Relaxed crystal structures

PbVO4 (C2/c), relaxed in r2SCAN+U:
{"group": "C2/c", "cell": {"a": 17.143, "b": 5.813, "c": 8.713, "beta": 119.59}, "sites": [["Pb", "4e", 0, 0.2451, 0.25], ["Pb", "4d", 0.25, 0.25, 0.5], ["V", "8f", 0.1372, 0.7487, 0.254], ["O", "8f", 0.141, 0.4946, 0.3691], ["O", "8f", 0.1425, 1.0002, 0.3726], ["O", "8f", 0.0401, 0.7516, 0.0704], ["O", "8f", 0.2262, 0.748, 0.2203]]}

SrPbV2O8 (C2/c), relaxed in r2SCAN+U:
{"group": "C2/c", "cell": {"a": 16.985, "b": 5.754, "c": 8.614, "beta": 118.53}, "sites": [["Sr", "4e", 0, 0.1726, 0.25], ["Pb", "4d", 0.25, 0.25, 0.5], ["V", "8f", 0.1379, 0.7324, 0.2602], ["O", "8f", 0.1324, 0.4628, 0.3524], ["O", "8f", 0.1526, 0.9675, 0.4002], ["O", "8f", 0.0411, 0.7798, 0.0828], ["O", "8f", 0.2264, 0.724, 0.2204]]}

PbVO4 (Pnnm), relaxed in r2SCAN+U:
{"group": "Pnnm", "cell": {"a": 7.265, "b": 9.028, "c": 5.824}, "sites": [["Pb", "2a", 0, 0, 0], ["Pb", "2d", 0, 0.5, 0.5], ["V", "4g", 0.2207, 0.3525, 0], ["O", "4g", 0.0251, 0.2648, 0], ["O", "4g", 0.4053, 0.2357, 0], ["O", "8h", 0.2215, 0.4629, 0.2522]]}

Pb3V2O9 (P21/m), relaxed in r2SCAN+U:
{"group": "P2_1/m", "cell": {"a": 8.013, "b": 6.444, "c": 8.847, "beta": 111.37}, "sites": [["Pb", "2a", 0, 0, 0], ["Pb", "2e", 0.3353, 0.25, 0.4203], ["Pb", "2e", 0.7084, 0.25, 0.2545], ["V", "2e", 0.5548, 0.25, 0.8126], ["V", "2e", 0.9969, 0.25, 0.6538], ["O", "4f", 0.4825, 0.0356, 0.6893], ["O", "2e", 0.4748, 0.25, 0.9586], ["O", "2e", 0.7959, 0.25, 0.9096], ["O", "2e", 0.7732, 0.25, 0.5482], ["O", "2e", 0.0984, 0.25, 0.5194], ["O", "4f", 1.0616, 0.4698, 0.7788], ["O", "2e", 0.1647, 0.25, 0.1159]]}

Tl2V2O7 (P21/c), relaxed in r2SCAN+U:
{"group": "P2_1/c", "cell": {"a": 8.093, "b": 10.997, "c": 9.076, "beta": 110.17}, "sites": [["Tl", "4e", 0.1459, 0.3178, 0.0705], ["Tl", "4e", 0.2368, 0.5931, 0.7597], ["V", "4e", 0.4554, 0.6439, 0.2072], ["V", "4e", 0.1341, 0.5984, 0.3225], ["O", "4e", 0.0712, 0.7363, 0.2367], ["O", "4e", 0.3516, 0.5693, 0.3279], ["O", "4e", 0.6656, 0.5934, 0.2538], ["O", "4e", 0.1164, 0.6004, 0.5], ["O", "4e", 0.9963, 0.4933, 0.2033], ["O", "4e", 0.3357, 0.6149, 0.0196], ["O", "4e", 0.4632, 0.7944, 0.2505]]}
